Relaxed surfaces of Te3Cs2K6Rb6Si4F24 (I-4m2)

Miller indices refer to the conventional cell with roughly a = 5.9 Å, c = 58.9 Å. A slab's termination, or an adsorbate's site, needn't be the most stable one. Unless it was free, the lattice is the bulk crystal's, which may come from another functional.

A (107) slab (6 Cs, 72 F, 18 K, 18 Rb, 12 Si and 9 Te atoms), relaxed in r2SCAN with the first 45 atoms held:
135
Lattice="5.8153 0 0 -2.9076 36.0681 0 0 0 29.8691" pbc="T T F"
Cs 0 7.922 12.991
K 0 3.683 13.615
Rb 2.908 29.581 13.708
Rb 0 34.735 13.709
Rb 2.908 19.352 13.76
Rb 0 24.506 13.761
F 1.197 1.117 13.933
F 4.618 1.117 13.933
K 0 14.337 13.853
F 0 29.913 13.935
F -1.195 31.997 13.902
F 1.195 31.997 13.902
F 2.908 14.527 13.984
F 1.71 16.613 13.959
F 4.105 16.613 13.959
F 0 19.726 14.015
F -1.203 21.803 13.987
F 1.203 21.803 13.987
F 2.908 35.105 13.961
Te 2.908 5.326 14.738
Si 0 0.444 14.923
Si 2.908 15.935 14.946
Te 2.908 26.223 14.935
Si 0 31.315 14.893
Si 0 21.132 14.976
Te 0 11.053 15.131
F 0 1.851 15.885
F 1.71 15.262 15.936
F 4.105 15.262 15.936
F 2.908 17.342 15.908
F 0 22.534 15.934
F -1.195 30.639 15.888
F 1.195 30.639 15.888
F 0 32.721 15.854
F -1.71 35.834 15.91
F 1.71 35.834 15.91
K 2.908 2.043 16.016
F -1.203 20.454 15.961
F 1.203 20.454 15.961
K 2.908 22.787 16.108
Rb 2.908 33.087 16.104
Rb 0 17.718 16.165
K 0 28.019 16.162
K 2.908 12.695 16.253
Cs 2.908 8.457 16.878
Cs 0 11.009 8.805
Rb 2.908 1.944 8.936
K 0 6.868 8.894
Rb 0 27.832 8.873
Rb 2.908 32.914 8.873
Rb 2.908 22.677 8.982
F 0 2.298 9.141
F 1.206 4.391 9.127
F 4.61 4.391 9.127
F -1.211 25.15 9.139
F 1.211 25.15 9.139
F 0 33.211 9.105
F -1.205 35.311 9.096
F 1.205 35.311 9.096
F 2.908 17.812 9.237
F 1.697 19.908 9.163
F 4.118 19.908 9.163
F 0 23.058 9.166
K 0 17.533 9.27
Te 2.908 8.573 9.923
Si 0 3.699 10.089
Si 2.908 19.243 10.132
Si 0 24.471 10.103
Te 2.908 29.554 10.093
Si 0 34.61 10.055
Te 0 14.229 10.486
F 0 36.007 11.045
F 1.198 3.024 11.089
F 4.618 3.024 11.089
F 0 5.108 11.074
F 2.908 20.666 11.087
F -1.202 23.791 11.105
F 1.202 23.791 11.105
F 0 25.871 11.078
F -1.197 33.925 11.054
F 1.197 33.925 11.054
K 2.908 5.267 11.238
F 1.709 18.587 11.159
F 4.106 18.587 11.159
Rb 0 0.277 11.318
K 2.908 26.105 11.288
K 2.908 15.949 11.382
Rb 0 21.046 11.351
K 0 31.311 11.365
Cs 2.908 11.787 12.199
Cs 0 4.59 17.674
K 0 0.436 18.485
Rb 2.908 26.302 18.51
Rb 0 31.439 18.519
K 0 11.103 18.635
Rb 2.908 16.068 18.56
Rb 0 21.181 18.561
F 0 26.625 18.734
F -1.195 28.707 18.736
F 1.195 28.707 18.736
F -1.709 33.879 18.713
F 1.709 33.879 18.713
F 2.908 11.257 18.797
F 1.71 13.341 18.787
F 4.105 13.341 18.787
F -1.202 18.477 18.836
F 1.202 18.477 18.836
F 2.908 31.8 18.785
F 0 16.402 18.867
Te 2.908 2.158 19.381
Si 0 28.014 19.736
Si 2.908 33.223 19.74
Si 2.908 12.664 19.786
Si 0 17.805 19.848
Te 2.908 22.9 19.799
Te 0 7.8 19.944
F 2.908 34.654 20.635
K 0 34.929 20.608
F 1.702 11.97 20.746
F 4.113 11.97 20.746
F 2.908 14.063 20.736
F -1.204 27.314 20.69
F 1.204 27.314 20.69
F 0 29.412 20.692
F -1.697 32.558 20.709
F 1.697 32.558 20.709
F -1.211 17.122 20.807
F 1.211 17.122 20.807
F 0 19.214 20.775
K 2.908 19.477 20.781
K 0 24.69 20.761
Rb 2.908 29.784 20.882
K 2.908 9.497 20.981
Rb 0 14.412 20.973
Cs 2.908 5.368 21.075

A (001) slab (2 Cs, 24 F, 6 K, 6 Rb, 4 Si and 3 Te atoms), relaxed in r2SCAN:
45
Lattice="5.8153 0 0 0 5.8153 0 0 0 43.5217" pbc="T T F"
Cs 0 0 8.274
Te 2.908 2.908 9.335
K 2.908 0 11.346
K 0 2.908 11.347
F 0 0 11.567
Si 0 0 13.276
F 1.197 1.197 13.278
F 4.618 1.197 13.278
F 1.197 4.618 13.278
F 4.618 4.618 13.278
F 0 0 14.981
Rb 2.908 0 15.426
Rb 0 2.908 15.434
F 2.908 2.908 15.877
F 1.712 1.705 17.577
F 4.103 1.705 17.577
Si 2.908 2.908 17.58
F 1.712 4.11 17.577
F 4.103 4.11 17.577
F 2.908 2.908 19.278
K 2.908 0 19.592
Rb 0 2.908 19.676
Te 0 0 21.761
Rb 2.908 0 23.846
K 0 2.908 23.93
F 2.908 2.908 24.244
F 1.705 1.712 25.945
F 4.11 1.712 25.945
Si 2.908 2.908 25.942
F 1.705 4.103 25.945
F 4.11 4.103 25.945
F 2.908 2.908 27.644
Rb 2.908 0 28.088
Rb 0 2.908 28.096
F 0 0 28.541
Si 0 0 30.246
F 1.197 1.197 30.244
F 4.618 1.197 30.244
F 1.197 4.618 30.244
F 4.618 4.618 30.244
F 0 0 31.955
K 2.908 0 32.175
K 0 2.908 32.176
Te 2.908 2.908 34.187
Cs 0 0 35.248

A (001) slab (4 Cs, 48 F, 12 K, 12 Rb, 8 Si and 6 Te atoms), relaxed in r2SCAN with the first 46 atoms held:
90
Lattice="5.8153 0 0 0 5.8153 0 0 0 73.2983" pbc="T T F"
Te 0 0 21.761
Rb 2.908 0 23.841
K 0 2.908 23.936
F 2.908 2.908 24.243
F 1.705 1.712 25.944
F 4.11 1.712 25.944
Si 2.908 2.908 25.941
F 1.705 4.103 25.944
F 4.11 4.103 25.944
F 2.908 2.908 27.644
Rb 2.908 0 28.088
Rb 0 2.908 28.096
F 0 0 28.544
Si 0 0 30.249
F 1.197 1.197 30.245
F 4.618 1.197 30.245
F 1.197 4.618 30.245
F 4.618 4.618 30.245
F 0 0 31.953
K 2.908 0 32.184
K 0 2.908 32.185
Te 2.908 2.908 34.174
Cs 0 0 35.332
Cs 2.908 2.908 37.967
Te 0 0 39.124
K 2.908 0 41.114
K 0 2.908 41.113
F 2.908 2.908 41.345
Si 2.908 2.908 43.05
F 1.71 1.71 43.053
F 4.105 1.71 43.053
F 1.71 4.105 43.053
F 4.105 4.105 43.053
F 2.908 2.908 44.755
Rb 2.908 0 45.211
Rb 0 2.908 45.202
F 0 0 45.655
Si 0 0 47.358
F 1.195 1.203 47.354
F 4.62 1.203 47.354
F 1.195 4.612 47.354
F 4.62 4.612 47.354
F 0 0 49.055
K 0 2.908 49.362
Rb 2.908 0 49.458
Te 2.908 2.908 51.537
Cs 0 0 8.274
Te 2.908 2.908 9.335
K 2.908 0 11.346
K 0 2.908 11.347
F 0 0 11.567
Si 0 0 13.276
F 1.197 1.197 13.278
F 4.618 1.197 13.278
F 1.197 4.618 13.278
F 4.618 4.618 13.278
F 0 0 14.981
Rb 2.908 0 15.426
Rb 0 2.908 15.434
F 2.908 2.908 15.877
F 1.712 1.705 17.577
F 4.103 1.705 17.577
Si 2.908 2.908 17.58
F 1.712 4.11 17.577
F 4.103 4.11 17.577
F 2.908 2.908 19.278
K 2.908 0 19.592
Rb 0 2.908 19.676
Rb 0 2.908 53.623
K 2.908 0 53.707
F 0 0 54.02
Si 0 0 55.718
F 1.203 1.195 55.722
F 4.612 1.195 55.722
F 1.203 4.62 55.722
F 4.612 4.62 55.722
F 0 0 57.421
Rb 2.908 0 57.872
Rb 0 2.908 57.865
F 2.908 2.908 58.318
F 1.711 1.711 60.02
F 4.105 1.711 60.02
Si 2.908 2.908 60.022
F 1.711 4.104 60.02
F 4.105 4.104 60.02
F 2.908 2.908 61.731
K 2.908 0 61.952
K 0 2.908 61.951
Te 0 0 63.964
Cs 2.908 2.908 65.024

A (107) slab (10 Cs, 120 F, 30 K, 30 Rb, 20 Si and 15 Te atoms), relaxed in r2SCAN with the first 87 atoms held:
225
Lattice="5.8153 0 0 -2.9076 36.0681 0 0 0 39.4709" pbc="T T F"
Si 0 21.132 14.976
Te 0 11.053 15.131
F 0 1.851 15.885
F 1.71 15.262 15.936
F 4.105 15.262 15.936
F 2.908 17.342 15.908
F 0 22.534 15.934
F -1.195 30.639 15.888
F 1.195 30.639 15.888
F 0 32.721 15.854
F -1.71 35.834 15.91
F 1.71 35.834 15.91
K 2.908 2.043 16.016
F -1.203 20.454 15.961
F 1.203 20.454 15.961
K 2.908 22.787 16.108
Rb 2.908 33.087 16.104
Rb 0 17.718 16.165
K 0 28.019 16.162
K 2.908 12.695 16.253
Cs 2.908 8.457 16.878
Cs 0 4.64 17.792
K 0 0.401 18.416
Rb 2.908 26.3 18.509
Rb 0 31.454 18.51
Rb 2.908 16.071 18.561
Rb 0 21.225 18.562
K 0 11.055 18.654
F 0 26.632 18.736
F -1.195 28.715 18.703
F 1.195 28.715 18.703
F -1.71 33.904 18.734
F 1.71 33.904 18.734
F 2.908 11.246 18.785
F 1.71 13.331 18.76
F 4.105 13.331 18.76
F 0 16.444 18.816
F -1.203 18.522 18.788
F 1.203 18.522 18.788
F 2.908 31.823 18.762
Te 2.908 2.044 19.539
Si 2.908 12.653 19.747
Te 2.908 22.942 19.735
Si 0 28.033 19.694
Si 2.908 33.231 19.724
Si 0 17.85 19.777
Te 0 7.771 19.932
F 1.71 11.98 20.737
F 4.105 11.98 20.737
F 2.908 14.06 20.709
F 0 19.252 20.735
F -1.195 27.358 20.689
F 1.195 27.358 20.689
F 0 29.439 20.655
F -1.71 32.552 20.711
F 1.71 32.552 20.711
F 2.908 34.638 20.686
F -1.203 17.173 20.762
F 1.203 17.173 20.762
K 0 34.829 20.817
K 2.908 19.505 20.908
Rb 2.908 29.806 20.905
Rb 0 14.437 20.966
K 0 24.737 20.963
K 2.908 9.414 21.054
Cs 2.908 5.175 21.679
Cs 0 1.359 22.593
K 2.908 33.188 23.217
Rb 2.908 23.018 23.31
Rb 0 28.172 23.31
Rb 2.908 12.789 23.362
Rb 0 17.943 23.363
K 0 7.773 23.455
F 0 23.35 23.536
F -1.195 25.433 23.504
F 1.195 25.433 23.504
F -1.71 30.622 23.535
F 1.71 30.622 23.535
F 2.908 7.964 23.585
F 1.71 10.05 23.561
F 4.105 10.05 23.561
F 0 13.163 23.617
F -1.203 15.24 23.589
F 1.203 15.24 23.589
F 2.908 28.541 23.563
Te 0 34.831 24.34
Si 0 24.752 24.495
Rb 0 27.829 8.835
Rb 2.908 32.912 8.847
Rb 2.908 1.943 8.913
K 0 6.868 8.929
Cs 0 10.994 8.883
Rb 2.908 22.652 8.931
F 0 2.283 9.123
F 1.205 4.377 9.124
F 4.61 4.377 9.124
F 1.697 19.898 9.143
F 4.118 19.898 9.143
F 0 23.05 9.108
F -1.212 25.143 9.081
F 1.212 25.143 9.081
F 0 33.202 9.092
F -1.205 35.302 9.083
F 1.205 35.302 9.083
F 2.908 17.802 9.229
K 0 17.508 9.277
Te 2.908 8.553 9.962
Si 0 24.462 10.043
Si 0 34.602 10.04
Si 0 3.679 10.08
Si 2.908 19.237 10.115
Te 2.908 29.554 10.065
Te 0 14.227 10.538
F -1.203 23.783 11.047
F 1.203 23.783 11.047
F 0 25.862 11.021
F -1.197 33.916 11.041
F 1.197 33.916 11.041
F 0 35.999 11.032
F 1.198 2.995 11.075
F 4.617 2.995 11.075
F 0 5.078 11.078
F 1.709 18.589 11.146
F 4.107 18.589 11.146
F 2.908 20.667 11.063
K 2.908 5.256 11.239
K 2.908 26.094 11.246
Rb 0 0.268 11.3
Rb 0 21.042 11.337
K 0 31.302 11.347
K 2.908 15.932 11.387
Cs 2.908 11.775 12.234
Cs 0 7.851 13.109
K 0 3.644 13.59
Rb 2.908 19.354 13.729
Rb 0 24.499 13.675
Rb 2.908 29.583 13.677
Rb 0 34.72 13.682
F 1.197 1.116 13.933
F 4.618 1.116 13.933
K 0 14.366 13.937
F 0 29.916 13.931
F -1.196 32 13.902
F 1.196 32 13.902
F 2.908 14.522 13.993
F 1.71 16.612 13.958
F 4.105 16.612 13.958
F 0 19.73 14.013
F -1.202 21.807 13.986
F 1.202 21.807 13.986
F 2.908 35.103 13.961
Te 2.908 5.317 14.74
Si 0 0.441 14.924
Si 2.908 15.939 14.941
Te 2.908 26.224 14.906
Si 0 31.314 14.893
Si 2.908 9.374 24.548
Si 2.908 29.945 24.53
Si 0 14.569 24.578
Te 2.908 19.653 24.558
Te 0 4.499 24.733
F 1.71 8.699 25.539
F 4.105 8.699 25.539
F 2.908 10.779 25.512
F 0 15.965 25.542
F -1.195 24.073 25.489
F 1.195 24.073 25.489
F 0 26.155 25.456
F -1.71 29.271 25.512
F 1.71 29.271 25.512
F 2.908 31.362 25.477
K 0 31.519 25.535
F 1.202 13.886 25.564
F 4.613 13.886 25.564
K 2.908 16.238 25.742
Rb 2.908 26.526 25.738
Rb 0 11.159 25.812
K 0 21.47 25.805
K 2.908 6.166 25.888
Cs 2.908 1.958 26.37
Cs 2.908 34.111 27.239
Rb 2.908 19.755 28.136
Rb 0 24.889 28.133
K 2.908 29.963 28.083
K 0 4.553 28.239
Rb 2.908 9.514 28.187
Rb 0 14.626 28.173
F -1.709 27.322 28.327
F 1.709 27.322 28.327
F 2.908 4.726 28.402
F 1.709 6.809 28.41
F 4.106 6.809 28.41
F 0 20.078 28.36
F -1.195 22.16 28.366
F 1.195 22.16 28.366
F 2.908 25.244 28.405
F 0 9.848 28.494
F 1.202 11.923 28.459
F 4.613 11.923 28.459
Te 0 31.668 28.931
Si 2.908 6.122 29.404
Te 2.908 16.343 29.418
Si 0 21.466 29.365
Si 2.908 26.671 29.357
Te 0 1.256 29.51
Si 0 11.252 29.474
F 2.908 28.104 30.246
K 0 28.396 30.206
F -1.203 20.763 30.317
F 1.203 20.763 30.317
F 0 22.861 30.323
F -1.697 26.007 30.327
F 1.697 26.007 30.327
F 1.702 5.422 30.358
F 4.113 5.422 30.358
F 2.908 7.516 30.364
F 1.211 10.572 30.433
F 4.604 10.572 30.433
F 0 12.664 30.397
K 2.908 12.924 30.41
K 0 18.136 30.38
Rb 2.908 23.242 30.515
K 2.908 2.935 30.553
Rb 0 7.85 30.609
Cs 0 34.888 30.604
